Relaxed structures: Fd-3m NdPt2(111) on P-3m1 CaZn2As2(0001)

4 cells of NdPt2(111) on 7 of CaZn2As2(0001), with [01-1] along [5-4-10]; the film is strained by −0.1% and −0.1% in the plane and +0.2% along its normal. The learned potential PET-MAD placed the film on the substrate, for up to three pairs of terminations. DFT then relaxed up to 6 Å on each side of the interface, with the rest of the substrate held and the rest of the film rigid, and the same atoms of each slab alone.

The interface (56 As, 28 Ca, 24 Nd, 48 Pt and 56 Zn atoms), relaxed in r2SCAN+rVV10:
212
Lattice="-2.0668 10.7393 0 -8.2672 -7.1596 0 0 0 53.76" pbc="T T F"
Zn -8.267 -2.385 6.766
Zn -4.133 -2.385 6.766
Zn -6.2 1.195 6.766
Zn -2.067 1.195 6.766
Zn -8.267 4.774 6.766
Zn -4.133 4.774 6.766
Zn -2.067 8.354 6.766
As -8.27 -4.772 7.14
As -6.203 -1.192 7.14
As -2.07 -1.192 7.14
As -8.27 2.387 7.14
As -4.136 2.387 7.14
As -6.203 5.967 7.14
As -2.07 5.967 7.14
Ca -8.265 -7.155 9.079
Ca -6.198 -3.575 9.079
Ca -8.265 0.005 9.079
Ca -4.131 0.005 9.079
Ca -6.198 3.585 9.079
Ca -2.064 3.585 9.079
Ca -4.131 7.164 9.079
As -8.267 -2.386 10.88
As -4.134 -2.386 10.88
As -6.2 1.194 10.88
As -2.067 1.194 10.88
As -8.267 4.773 10.88
As -4.134 4.773 10.88
As -2.067 8.353 10.88
Zn -8.267 -4.773 11.647
Zn -6.2 -1.193 11.647
Zn -2.067 -1.193 11.647
Zn -8.267 2.387 11.647
Zn -4.134 2.387 11.647
Zn -6.2 5.966 11.647
Zn -2.067 5.966 11.647
Zn -8.267 -2.386 13.462
Zn -4.134 -2.386 13.462
Zn -6.2 1.193 13.462
Zn -2.067 1.193 13.462
Zn -8.267 4.773 13.462
Zn -4.134 4.773 13.462
Zn -2.067 8.353 13.462
As -8.267 -4.773 14.234
As -6.2 -1.193 14.234
As -2.067 -1.193 14.234
As -8.267 2.387 14.234
As -4.134 2.387 14.234
As -6.2 5.966 14.234
As -2.067 5.966 14.234
Ca -6.2 -3.58 16.036
Ca -8.267 0 16.036
Ca -4.134 0 16.036
Ca 0 0 16.036
Ca -6.2 3.58 16.036
Ca -2.067 3.58 16.036
Ca -4.134 7.16 16.036
As -8.267 -2.386 17.838
As -4.134 -2.386 17.838
As -6.2 1.193 17.838
As -2.067 1.193 17.838
As -8.267 4.773 17.838
As -4.134 4.773 17.838
As -2.067 8.353 17.838
Zn -8.267 -4.773 18.61
Zn -6.2 -1.193 18.61
Zn -2.067 -1.193 18.61
Zn -8.267 2.387 18.61
Zn -4.134 2.387 18.61
Zn -6.2 5.966 18.61
Zn -2.067 5.966 18.61
Zn -8.267 -2.386 20.424
Zn -4.134 -2.386 20.424
Zn -6.2 1.193 20.424
Zn -2.067 1.193 20.424
Zn -8.267 4.773 20.424
Zn -4.134 4.773 20.424
Zn -2.067 8.353 20.424
As -8.267 -4.773 21.197
As -6.2 -1.193 21.197
As -2.067 -1.193 21.197
As -8.267 2.387 21.197
As -4.134 2.387 21.197
As -6.2 5.966 21.197
As -2.067 5.966 21.197
Ca -6.2 -3.58 22.999
Ca -8.267 0 22.999
Ca -4.134 0 22.999
Ca 0 0 22.999
Ca -6.2 3.58 22.999
Ca -2.067 3.58 22.999
Ca -4.134 7.16 22.999
As -8.267 -2.386 24.801
As -4.134 -2.386 24.801
As -6.2 1.193 24.801
As -2.067 1.193 24.801
As -8.267 4.773 24.801
As -4.134 4.773 24.801
As -2.067 8.353 24.801
Zn -8.267 -4.773 25.573
Zn -6.2 -1.193 25.573
Zn -2.067 -1.193 25.573
Zn -8.267 2.387 25.573
Zn -4.134 2.387 25.573
Zn -6.2 5.966 25.573
Zn -2.067 5.966 25.573
Zn -8.267 -2.386 27.387
Zn -4.134 -2.386 27.387
Zn -6.2 1.193 27.387
Zn -2.067 1.193 27.387
Zn -8.267 4.773 27.387
Zn -4.134 4.773 27.387
Zn -2.067 8.353 27.387
As -8.245 -4.768 28.135
As -2.079 -1.189 28.149
As -4.148 2.367 28.14
As -6.215 -1.197 28.183
As -8.261 2.373 28.169
As -6.201 5.976 28.179
As -2.073 5.987 28.154
Ca -2.056 3.561 29.832
Ca -0.003 0.01 29.903
Ca -6.192 3.588 29.91
Ca -6.187 -3.561 30.023
Ca -4.194 -0.081 30.011
Ca -8.298 -0.025 30.028
Ca -4.164 7.263 30.02
As -2.101 1.124 31.457
As -4.081 4.816 31.623
As -8.333 -2.565 31.783
As -8.343 4.85 31.889
As -2.15 8.467 31.86
As -6.181 1.22 32.063
Zn -3.932 2.466 32.104
As -4.223 -2.312 32.169
Zn -8.326 2.489 32.153
Zn -2.011 6.039 32.338
Zn -6.153 5.811 32.402
Zn -8.683 -4.916 32.709
Zn -6.392 -1.229 32.704
Nd -2.405 -0.3 34.029
Pt -9.528 3.958 34.044
Pt -8.597 -1.785 34.156
Pt -4.798 1.631 34.221
Pt -5.424 7.295 34.248
Zn -2.754 7.658 34.234
Nd -6.339 -3.965 34.459
Nd -3.708 4.56 34.62
Nd -7.753 1.062 34.684
Pt -2.012 9.303 36.119
Pt -0.46 1.233 36.282
Pt -3.063 2.032 36.264
Pt -1.475 6.556 36.337
Pt -7.158 -1.568 36.429
Pt -8.222 3.869 36.448
Pt -1.047 3.886 36.396
Pt -6.101 5.606 36.352
Pt -4.572 -2.438 36.486
Pt -5.125 0.247 36.487
Pt -5.662 2.905 36.476
Pt -4.048 7.396 36.474
Nd -2.465 -0.612 37.757
Nd -6.67 -4.217 37.962
Nd -7.734 1.184 38.05
Nd -3.57 4.757 38.016
Pt -1.525 2.324 38.548
Pt -5.661 -1.234 38.62
Pt -6.66 4.208 38.596
Pt -2.452 7.809 38.569
Nd -8.737 -1.83 39.111
Nd -4.563 1.721 39.132
Nd -9.794 3.585 39.118
Nd -5.611 7.184 39.149
Pt -8.198 -4.487 40.795
Pt -6.132 -2.699 40.795
Pt -4.065 -0.907 40.795
Pt -6.647 -0.013 40.795
Pt -9.232 0.883 40.795
Pt -1.998 0.881 40.795
Pt -7.165 2.671 40.795
Pt -2.514 3.567 40.795
Pt -5.098 4.462 40.795
Pt -7.681 5.357 40.795
Pt -3.031 6.25 40.795
Pt -3.547 8.937 40.795
Nd -8.719 -1.802 42.491
Nd -4.585 1.777 42.491
Nd -9.752 3.567 42.491
Nd -5.619 7.147 42.491
Pt -6.649 -4.19 43.06
Pt -2.515 -0.611 43.06
Pt -7.682 1.179 43.06
Pt -3.549 4.759 43.06
Nd -5.617 -1.207 43.581
Nd -1.484 2.373 43.581
Nd -6.651 4.163 43.581
Nd -2.517 7.743 43.581
Pt -5.084 -3.881 45.343
Pt -7.685 -2.977 45.347
Pt -0.951 -0.302 45.343
Pt -3.551 0.602 45.347
Pt -6.118 1.488 45.343
Pt -8.718 2.392 45.347
Pt -1.984 5.068 45.343
Pt -4.584 5.972 45.347
Pt -7.167 -5.683 45.351
Pt -3.033 -2.103 45.351
Pt -8.2 -0.313 45.351
Pt -4.067 3.267 45.351
Nd -5.625 -1.195 46.872
Nd -1.492 2.384 46.872
Nd -6.659 4.174 46.872
Nd -2.525 7.754 46.872

The strained slab of Fd-3m NdPt2(111) alone (24 Nd and 48 Pt atoms), relaxed in r2SCAN+rVV10:
72
Lattice="-2.0668 10.7393 0 -8.2672 -7.1596 0 0 0 25.92" pbc="T T F"
Pt -8.742 -1.785 6.679
Pt -4.609 1.795 6.679
Pt -9.776 3.584 6.679
Pt -5.642 7.164 6.679
Nd -6.693 -4.225 7.103
Nd -2.56 -0.645 7.103
Nd -7.727 1.145 7.103
Nd -3.593 4.725 7.103
Pt -4.606 -2.402 8.894
Pt -7.206 -1.497 8.893
Pt -5.123 0.301 8.884
Pt -0.473 1.178 8.894
Pt -3.073 2.083 8.893
Pt -5.64 2.968 8.894
Pt -8.24 3.873 8.893
Pt -0.99 3.881 8.884
Pt -6.156 5.671 8.884
Pt -1.506 6.548 8.894
Pt -4.106 7.453 8.893
Pt -2.023 9.251 8.884
Nd -6.676 -4.173 10.486
Nd -2.542 -0.594 10.485
Nd -7.709 1.196 10.485
Nd -3.575 4.776 10.486
Pt -5.644 -1.196 11.064
Pt -1.511 2.384 11.064
Pt -6.678 4.173 11.064
Pt -2.544 7.753 11.064
Nd -8.746 -1.797 11.627
Nd -4.612 1.783 11.627
Nd -9.779 3.573 11.627
Nd -5.646 7.152 11.627
Pt -8.23 -4.483 13.278
Pt -6.163 -2.695 13.278
Pt -4.096 -0.903 13.278
Pt -6.679 -0.009 13.278
Pt -9.263 0.887 13.278
Pt -2.03 0.885 13.278
Pt -7.197 2.675 13.278
Pt -2.546 3.571 13.278
Pt -5.13 4.466 13.278
Pt -7.713 5.361 13.278
Pt -3.063 6.255 13.278
Pt -3.579 8.941 13.278
Nd -8.75 -1.798 14.975
Nd -4.617 1.782 14.975
Nd -9.784 3.571 14.975
Nd -5.65 7.151 14.975
Pt -6.681 -4.186 15.544
Pt -2.547 -0.606 15.544
Pt -7.714 1.183 15.544
Pt -3.581 4.763 15.544
Nd -5.649 -1.202 16.064
Nd -1.516 2.377 16.064
Nd -6.683 4.167 16.064
Nd -2.549 7.747 16.064
Pt -7.199 -5.678 17.835
Pt -5.116 -3.877 17.826
Pt -7.716 -2.973 17.831
Pt -3.065 -2.099 17.835
Pt -8.232 -0.309 17.835
Pt -0.982 -0.297 17.826
Pt -3.583 0.607 17.831
Pt -6.149 1.492 17.826
Pt -8.75 2.396 17.831
Pt -4.098 3.271 17.835
Pt -2.016 5.072 17.826
Pt -4.616 5.976 17.831
Nd -5.657 -1.191 19.355
Nd -1.523 2.389 19.355
Nd -6.69 4.178 19.355
Nd -2.557 7.758 19.355

The interface (56 As, 28 Ca, 24 Nd, 48 Pt and 56 Zn atoms), relaxed in r2SCAN+rVV10:
212
Lattice="-2.0668 10.7393 0 -8.2672 -7.1596 0 0 0 53.76" pbc="T T F"
Zn -8.267 -2.385 7.096
Zn -4.133 -2.385 7.096
Zn -6.2 1.195 7.096
Zn -2.067 1.195 7.096
Zn -8.267 4.774 7.096
Zn -4.133 4.774 7.096
Zn -2.067 8.354 7.096
As -8.27 -4.772 7.47
As -6.203 -1.192 7.47
As -2.07 -1.192 7.47
As -8.27 2.387 7.47
As -4.136 2.387 7.47
As -6.203 5.967 7.47
As -2.07 5.967 7.47
Ca -8.265 -7.155 9.41
Ca -6.198 -3.575 9.41
Ca -8.265 0.005 9.41
Ca -4.131 0.005 9.41
Ca -6.198 3.585 9.41
Ca -2.064 3.585 9.41
Ca -4.131 7.164 9.41
As -8.267 -2.386 11.21
As -4.134 -2.386 11.21
As -6.2 1.194 11.21
As -2.067 1.194 11.21
As -8.267 4.773 11.21
As -4.134 4.773 11.21
As -2.067 8.353 11.21
Zn -8.267 -4.773 11.978
Zn -6.2 -1.193 11.978
Zn -2.067 -1.193 11.978
Zn -8.267 2.387 11.978
Zn -4.134 2.387 11.978
Zn -6.2 5.966 11.978
Zn -2.067 5.966 11.978
Zn -8.267 -2.386 13.792
Zn -4.134 -2.386 13.792
Zn -6.2 1.193 13.792
Zn -2.067 1.193 13.792
Zn -8.267 4.773 13.792
Zn -4.134 4.773 13.792
Zn -2.067 8.353 13.792
As -8.267 -4.773 14.564
As -6.2 -1.193 14.564
As -2.067 -1.193 14.564
As -8.267 2.387 14.564
As -4.134 2.387 14.564
As -6.2 5.966 14.564
As -2.067 5.966 14.564
Ca -6.2 -3.58 16.366
Ca -8.267 0 16.366
Ca -4.134 0 16.366
Ca 0 0 16.366
Ca -6.2 3.58 16.366
Ca -2.067 3.58 16.366
Ca -4.134 7.16 16.366
As -8.267 -2.386 18.168
As -4.134 -2.386 18.168
As -6.2 1.193 18.168
As -2.067 1.193 18.168
As -8.267 4.773 18.168
As -4.134 4.773 18.168
As -2.067 8.353 18.168
Zn -8.267 -4.773 18.94
Zn -6.2 -1.193 18.94
Zn -2.067 -1.193 18.94
Zn -8.267 2.387 18.94
Zn -4.134 2.387 18.94
Zn -6.2 5.966 18.94
Zn -2.067 5.966 18.94
Zn -8.267 -2.386 20.755
Zn -4.134 -2.386 20.755
Zn -6.2 1.193 20.755
Zn -2.067 1.193 20.755
Zn -8.267 4.773 20.755
Zn -4.134 4.773 20.755
Zn -2.067 8.353 20.755
As -8.267 -4.773 21.527
As -6.2 -1.193 21.527
As -2.067 -1.193 21.527
As -8.267 2.387 21.527
As -4.134 2.387 21.527
As -6.2 5.966 21.527
As -2.067 5.966 21.527
Ca -6.2 -3.58 23.329
Ca -8.267 0 23.329
Ca -4.134 0 23.329
Ca 0 0 23.329
Ca -6.2 3.58 23.329
Ca -2.067 3.58 23.329
Ca -4.134 7.16 23.329
As -8.267 -2.386 25.131
As -4.134 -2.386 25.131
As -6.2 1.193 25.131
As -2.067 1.193 25.131
As -8.267 4.773 25.131
As -4.134 4.773 25.131
As -2.067 8.353 25.131
Zn -8.267 -4.773 25.903
Zn -6.2 -1.193 25.903
Zn -2.067 -1.193 25.903
Zn -8.267 2.387 25.903
Zn -4.134 2.387 25.903
Zn -6.2 5.966 25.903
Zn -2.067 5.966 25.903
Zn -8.267 -2.386 27.718
Zn -4.134 -2.386 27.718
Zn -6.2 1.193 27.718
Zn -2.067 1.193 27.718
Zn -8.267 4.773 27.718
Zn -4.134 4.773 27.718
Zn -2.067 8.353 27.718
As -8.259 -4.763 28.475
As -6.22 -1.201 28.509
As -2.077 -1.196 28.473
As -8.253 2.37 28.496
As -4.142 2.387 28.48
As -6.2 5.976 28.502
As -2.044 5.974 28.499
Ca -4.204 -0.028 30.244
Ca -10.322 3.567 30.234
Ca -6.211 -3.562 30.345
Ca -6.212 3.609 30.293
Ca -2.055 3.577 30.268
Ca -4.071 7.182 30.262
Ca -8.227 -0.003 30.411
As -2.153 1.056 31.749
As -4.082 4.81 32.113
As -8.501 4.907 32.087
As -1.839 8.515 32.17
As -4.133 -2.583 32.322
As -5.957 1.283 32.444
As -8.328 -2.38 32.478
Zn -6.14 -1.205 33.049
Zn -2.112 6.17 33.016
Zn -3.624 2.536 33.059
Zn -6.268 5.637 33.085
Zn -0.75 2.279 33.214
Zn -7.342 3.19 33.312
Zn -3.938 8 33.305
Nd -3.284 -0.237 34.185
Nd -6.59 -4.001 34.594
Nd -8.214 0.636 34.572
Nd -4.017 4.777 35.105
Pt -2.101 2.331 35.352
Pt -6.941 4.385 35.426
Pt -2.835 7.523 35.417
Pt -5.974 -1.165 35.529
Nd -10.151 3.553 35.76
Nd -9.08 -2.181 35.909
Nd -5.264 1.816 35.937
Nd -5.811 7.455 36
Pt -8.601 -4.57 37.529
Pt -7.629 2.705 37.519
Pt -9.574 0.835 37.573
Pt -2.444 0.862 37.614
Pt -8.089 5.403 37.634
Pt -3.865 8.988 37.575
Pt -6.591 -2.692 37.67
Pt -4.437 -0.928 37.724
Pt -7.022 0.022 37.706
Pt -2.941 3.534 37.699
Pt -5.527 4.497 37.764
Pt -3.404 6.262 37.759
Nd -10.145 3.575 39.226
Nd -9.103 -1.775 39.291
Nd -4.981 1.775 39.313
Nd -6.038 7.16 39.332
Pt -7.107 -4.208 39.87
Pt -2.854 -0.625 39.881
Pt -8.108 1.257 39.864
Pt -3.928 4.749 39.917
Nd -6.017 -1.201 40.401
Nd -1.883 2.378 40.401
Nd -7.05 4.168 40.401
Nd -2.917 7.748 40.401
Pt -7.568 -5.676 42.081
Pt -5.501 -3.885 42.081
Pt -8.084 -2.99 42.081
Pt -3.434 -2.097 42.081
Pt -8.601 -0.307 42.081
Pt -1.367 -0.305 42.081
Pt -3.95 0.59 42.081
Pt -6.534 1.485 42.081
Pt -9.117 2.379 42.081
Pt -4.468 3.273 42.081
Pt -2.401 5.064 42.081
Pt -4.983 5.959 42.081
Nd -6.018 -1.201 43.807
Nd -1.885 2.379 43.807
Nd -7.052 4.169 43.807
Nd -2.918 7.749 43.807
Pt -9.116 -1.799 44.295
Pt -4.982 1.78 44.295
Pt -10.149 3.57 44.295
Pt -6.016 7.15 44.295
Nd -7.054 -4.185 45.403
Nd -2.92 -0.606 45.403
Nd -8.087 1.184 45.403
Nd -3.954 4.764 45.403
Pt -5.003 -2.373 46.499
Pt -7.545 -1.492 46.502
Pt -5.51 0.271 46.5
Pt -0.869 1.207 46.499
Pt -3.412 2.088 46.502
Pt -6.036 2.997 46.499
Pt -8.579 3.878 46.502
Pt -1.377 3.85 46.5
Pt -6.544 5.64 46.5
Pt -1.903 6.577 46.499
Pt -4.445 7.458 46.502
Pt -2.41 9.22 46.5

The strained slab of Fd-3m NdPt2(111) alone (24 Nd and 48 Pt atoms), relaxed in r2SCAN+rVV10:
72
Lattice="-2.0668 10.7393 0 -8.2672 -7.1596 0 0 0 25.6" pbc="T T F"
Nd -7.044 -4.171 7.139
Nd -2.9 -0.61 7.138
Nd -3.962 4.785 7.122
Nd -8.035 1.151 7.165
Pt -5.999 -1.181 7.646
Pt -1.875 2.397 7.638
Pt -7.004 4.22 7.643
Pt -2.958 7.756 7.644
Nd -4.947 1.774 8.339
Nd -10.128 3.549 8.334
Nd -6.013 7.138 8.341
Nd -9.141 -1.843 8.356
Pt -7.559 2.654 9.849
Pt -8.591 -4.505 9.902
Pt -6.535 -2.712 9.873
Pt -4.456 -0.92 9.912
Pt -7.041 -0.023 9.912
Pt -9.621 0.871 9.88
Pt -2.391 0.864 9.872
Pt -2.915 3.556 9.917
Pt -5.494 4.45 9.928
Pt -8.083 5.344 9.914
Pt -3.427 6.237 9.892
Pt -3.941 8.927 9.925
Nd -9.103 -1.79 11.641
Nd -4.979 1.781 11.636
Nd -10.14 3.572 11.632
Nd -6.01 7.154 11.639
Pt -7.044 -4.181 12.146
Pt -2.91 -0.6 12.149
Pt -8.079 1.193 12.141
Pt -3.939 4.765 12.152
Nd -6.011 -1.206 12.679
Nd -1.878 2.373 12.679
Nd -7.045 4.163 12.679
Nd -2.911 7.743 12.679
Pt -7.562 -5.682 14.359
Pt -5.495 -3.89 14.359
Pt -8.078 -2.996 14.359
Pt -3.429 -2.102 14.359
Pt -8.595 -0.312 14.359
Pt -1.361 -0.31 14.359
Pt -3.944 0.584 14.359
Pt -6.529 1.479 14.359
Pt -9.111 2.374 14.359
Pt -4.462 3.268 14.359
Pt -2.395 5.059 14.359
Pt -4.978 5.954 14.359
Nd -6.013 -1.206 16.085
Nd -1.879 2.374 16.085
Nd -7.046 4.163 16.085
Nd -2.913 7.743 16.085
Pt -9.11 -1.805 16.573
Pt -4.977 1.775 16.573
Pt -10.144 3.565 16.573
Pt -6.01 7.145 16.573
Nd -7.048 -4.191 17.681
Nd -2.915 -0.611 17.681
Nd -8.082 1.179 17.681
Nd -3.948 4.759 17.681
Pt -4.997 -2.378 18.777
Pt -7.54 -1.497 18.78
Pt -5.505 0.265 18.778
Pt -0.864 1.202 18.777
Pt -3.406 2.083 18.78
Pt -6.031 2.992 18.777
Pt -1.371 3.845 18.778
Pt -8.573 3.873 18.78
Pt -6.538 5.635 18.778
Pt -1.897 6.571 18.777
Pt -4.439 7.452 18.78
Pt -2.405 9.215 18.778

The interface (56 As, 28 Ca, 24 Nd, 48 Pt and 56 Zn atoms), relaxed in r2SCAN+rVV10:
212
Lattice="-2.0668 10.7393 0 -8.2672 -7.1596 0 0 0 53.76" pbc="T T F"
Zn -8.267 -2.385 6.784
Zn -4.133 -2.385 6.784
Zn -6.2 1.195 6.784
Zn -2.067 1.195 6.784
Zn -8.267 4.774 6.784
Zn -4.133 4.774 6.784
Zn -2.067 8.354 6.784
As -8.27 -4.772 7.158
As -6.203 -1.192 7.158
As -2.07 -1.192 7.158
As -8.27 2.387 7.158
As -4.136 2.387 7.158
As -6.203 5.967 7.158
As -2.07 5.967 7.158
Ca -8.265 -7.155 9.097
Ca -6.198 -3.575 9.097
Ca -8.265 0.005 9.097
Ca -4.131 0.005 9.097
Ca -6.198 3.585 9.097
Ca -2.064 3.585 9.097
Ca -4.131 7.164 9.097
As -8.267 -2.386 10.898
As -4.134 -2.386 10.898
As -6.2 1.194 10.898
As -2.067 1.194 10.898
As -8.267 4.773 10.898
As -4.134 4.773 10.898
As -2.067 8.353 10.898
Zn -8.267 -4.773 11.665
Zn -6.2 -1.193 11.665
Zn -2.067 -1.193 11.665
Zn -8.267 2.387 11.665
Zn -4.134 2.387 11.665
Zn -6.2 5.966 11.665
Zn -2.067 5.966 11.665
Zn -8.267 -2.386 13.48
Zn -4.134 -2.386 13.48
Zn -6.2 1.193 13.48
Zn -2.067 1.193 13.48
Zn -8.267 4.773 13.48
Zn -4.134 4.773 13.48
Zn -2.067 8.353 13.48
As -8.267 -4.773 14.252
As -6.2 -1.193 14.252
As -2.067 -1.193 14.252
As -8.267 2.387 14.252
As -4.134 2.387 14.252
As -6.2 5.966 14.252
As -2.067 5.966 14.252
Ca -6.2 -3.58 16.054
Ca -8.267 0 16.054
Ca -4.134 0 16.054
Ca 0 0 16.054
Ca -6.2 3.58 16.054
Ca -2.067 3.58 16.054
Ca -4.134 7.16 16.054
As -8.267 -2.386 17.856
As -4.134 -2.386 17.856
As -6.2 1.193 17.856
As -2.067 1.193 17.856
As -8.267 4.773 17.856
As -4.134 4.773 17.856
As -2.067 8.353 17.856
Zn -8.267 -4.773 18.628
Zn -6.2 -1.193 18.628
Zn -2.067 -1.193 18.628
Zn -8.267 2.387 18.628
Zn -4.134 2.387 18.628
Zn -6.2 5.966 18.628
Zn -2.067 5.966 18.628
Zn -8.267 -2.386 20.443
Zn -4.134 -2.386 20.443
Zn -6.2 1.193 20.443
Zn -2.067 1.193 20.443
Zn -8.267 4.773 20.443
Zn -4.134 4.773 20.443
Zn -2.067 8.353 20.443
As -8.267 -4.773 21.215
As -6.2 -1.193 21.215
As -2.067 -1.193 21.215
As -8.267 2.387 21.215
As -4.134 2.387 21.215
As -6.2 5.966 21.215
As -2.067 5.966 21.215
Ca -6.2 -3.58 23.017
Ca -8.267 0 23.017
Ca -4.134 0 23.017
Ca 0 0 23.017
Ca -6.2 3.58 23.017
Ca -2.067 3.58 23.017
Ca -4.134 7.16 23.017
As -8.267 -2.386 24.819
As -4.134 -2.386 24.819
As -6.2 1.193 24.819
As -2.067 1.193 24.819
As -8.267 4.773 24.819
As -4.134 4.773 24.819
As -2.067 8.353 24.819
Zn -8.267 -4.773 25.591
Zn -6.2 -1.193 25.591
Zn -2.067 -1.193 25.591
Zn -8.267 2.387 25.591
Zn -4.134 2.387 25.591
Zn -6.2 5.966 25.591
Zn -2.067 5.966 25.591
Zn -8.267 -2.386 27.406
Zn -4.134 -2.386 27.406
Zn -6.2 1.193 27.406
Zn -2.067 1.193 27.406
Zn -8.267 4.773 27.406
Zn -4.134 4.773 27.406
Zn -2.067 8.353 27.406
As -8.258 -4.799 28.141
As -6.197 -1.192 28.13
As -2.048 -1.168 28.142
As -8.294 2.392 28.142
As -4.132 2.386 28.206
As -6.199 5.964 28.22
As -2.066 5.966 28.21
Ca -6.337 3.473 29.947
Ca -1.927 3.492 29.942
Ca -4.131 7.341 29.938
Ca -6.312 -3.527 29.968
Ca -4.119 -0.109 29.981
Ca -8.162 0.067 29.967
Ca -8.265 -7.152 30.067
Zn -6.228 5.895 31.566
Zn -2.108 6.04 31.593
As -4.2 -2.381 31.723
As -8.242 -2.345 31.71
As -6.168 1.129 31.73
Zn -4.046 2.402 31.663
As -1.946 8.387 31.934
As -2.099 1.072 31.986
As -4.129 4.788 32.012
As -8.338 4.851 31.954
Zn -6.233 -1.272 33.286
Zn -7.266 -4.168 33.511
Zn -3.106 -0.699 33.513
Zn -8.232 1.14 33.512
Nd -10.316 3.545 33.923
Nd -5.202 1.871 34.319
Nd -1.224 5.194 34.274
Nd -6.049 7.018 34.27
Pt -6.671 -2.748 35.575
Pt -4.674 -0.909 35.589
Pt -7.28 -0.107 35.575
Pt -7.783 2.626 35.702
Pt -0.526 2.622 35.691
Pt -4.129 8.895 35.684
Pt -2.58 0.83 35.773
Pt -8.273 5.309 35.767
Pt -1.569 7.984 35.754
Pt -3.125 3.545 35.905
Pt -5.668 4.399 35.907
Pt -3.662 6.178 35.885
Nd -2.08 10.668 37.377
Nd -9.287 -1.845 37.492
Nd -5.197 1.687 37.512
Nd -6.232 7.114 37.489
Pt -6.218 -1.257 37.909
Pt -1.992 2.294 37.962
Pt -7.315 4.051 37.963
Pt -3.137 7.769 37.958
Nd -7.232 -4.241 38.464
Nd -3.109 -0.645 38.468
Nd -8.302 1.124 38.47
Nd -4.147 4.71 38.586
Pt -5.181 -2.451 40.176
Pt -7.767 -1.556 40.177
Pt -5.698 0.233 40.176
Pt -1.048 1.129 40.176
Pt -3.633 2.023 40.177
Pt -6.215 2.919 40.176
Pt -8.8 3.813 40.177
Pt -1.565 3.813 40.176
Pt -6.732 5.603 40.176
Pt -2.081 6.499 40.176
Pt -4.666 7.393 40.177
Pt -2.598 9.183 40.176
Nd -7.251 -4.24 41.863
Nd -3.118 -0.66 41.863
Nd -8.285 1.13 41.863
Nd -4.151 4.71 41.863
Pt -5.183 1.723 42.425
Pt -1.049 5.303 42.425
Pt -6.216 7.093 42.425
Pt -2.083 10.673 42.425
Nd -6.218 -1.259 43.061
Nd -2.085 2.321 43.061
Nd -7.252 4.111 43.061
Nd -3.118 7.691 43.061
Pt -7.775 -5.725 44.67
Pt -5.697 -3.952 44.66
Pt -8.275 -3.04 44.666
Pt -3.641 -2.146 44.67
Pt -8.808 -0.356 44.67
Pt -1.563 -0.372 44.66
Pt -4.141 0.54 44.666
Pt -6.73 1.418 44.66
Pt -9.308 2.33 44.666
Pt -4.675 3.224 44.67
Pt -2.597 4.997 44.66
Pt -5.175 5.91 44.666
Nd -6.215 -1.243 46.614
Nd -2.082 2.336 46.614
Nd -7.249 4.126 46.614
Nd -3.115 7.706 46.614
Pt -7.234 -4.219 46.892
Pt -3.1 -0.639 46.892
Pt -8.267 1.151 46.892
Pt -4.133 4.731 46.892

The strained slab of Fd-3m NdPt2(111) alone (24 Nd and 48 Pt atoms), relaxed in r2SCAN+rVV10:
72
Lattice="-2.0668 10.7393 0 -8.2672 -7.1596 0 0 0 25.92" pbc="T T F"
Nd -5.167 1.735 6.721
Nd -1.037 5.315 6.72
Nd -6.205 7.106 6.72
Nd -2.067 10.685 6.721
Pt -8.788 -4.392 8.203
Pt -6.575 -2.818 8.196
Pt -4.655 -0.812 8.203
Pt -7.354 -0.147 8.2
Pt -2.442 0.761 8.196
Pt -9.822 0.978 8.203
Pt -7.608 2.551 8.196
Pt -3.22 3.433 8.201
Pt -5.688 4.557 8.203
Pt -8.387 5.223 8.201
Pt -3.475 6.131 8.195
Pt -4.254 8.802 8.2
Nd -5.159 1.721 9.942
Nd -1.025 5.301 9.942
Nd -6.192 7.091 9.942
Nd -2.058 10.671 9.942
Pt -6.195 -1.261 10.406
Pt -2.061 2.319 10.406
Pt -7.228 4.109 10.406
Pt -3.095 7.688 10.405
Nd -7.226 -4.237 10.972
Nd -3.092 -0.657 10.972
Nd -8.259 1.133 10.972
Nd -4.125 4.713 10.972
Pt -5.157 -2.449 12.644
Pt -7.743 -1.554 12.644
Pt -5.674 0.236 12.644
Pt -1.024 1.131 12.644
Pt -3.609 2.025 12.644
Pt -6.191 2.921 12.644
Pt -8.776 3.815 12.644
Pt -1.541 3.815 12.644
Pt -6.708 5.605 12.644
Pt -2.057 6.501 12.644
Pt -4.642 7.395 12.644
Pt -2.574 9.185 12.644
Nd -7.227 -4.238 14.331
Nd -3.094 -0.658 14.331
Nd -8.261 1.132 14.331
Nd -4.127 4.712 14.331
Pt -5.159 1.725 14.892
Pt -1.025 5.305 14.892
Pt -6.192 7.095 14.892
Pt -2.059 10.675 14.892
Nd -6.194 -1.257 15.528
Nd -2.061 2.323 15.528
Nd -7.228 4.113 15.528
Nd -3.094 7.693 15.528
Pt -7.751 -5.723 17.137
Pt -5.673 -3.95 17.128
Pt -8.251 -3.037 17.133
Pt -3.617 -2.143 17.137
Pt -8.784 -0.354 17.137
Pt -1.54 -0.37 17.128
Pt -4.117 0.542 17.133
Pt -6.706 1.42 17.128
Pt -9.284 2.332 17.133
Pt -4.651 3.226 17.137
Pt -2.573 4.999 17.128
Pt -5.151 5.912 17.133
Nd -6.191 -1.241 19.082
Nd -2.058 2.338 19.082
Nd -7.225 4.128 19.082
Nd -3.091 7.708 19.082
Pt -7.21 -4.217 19.36
Pt -3.076 -0.637 19.36
Pt -8.243 1.153 19.36
Pt -4.109 4.733 19.36
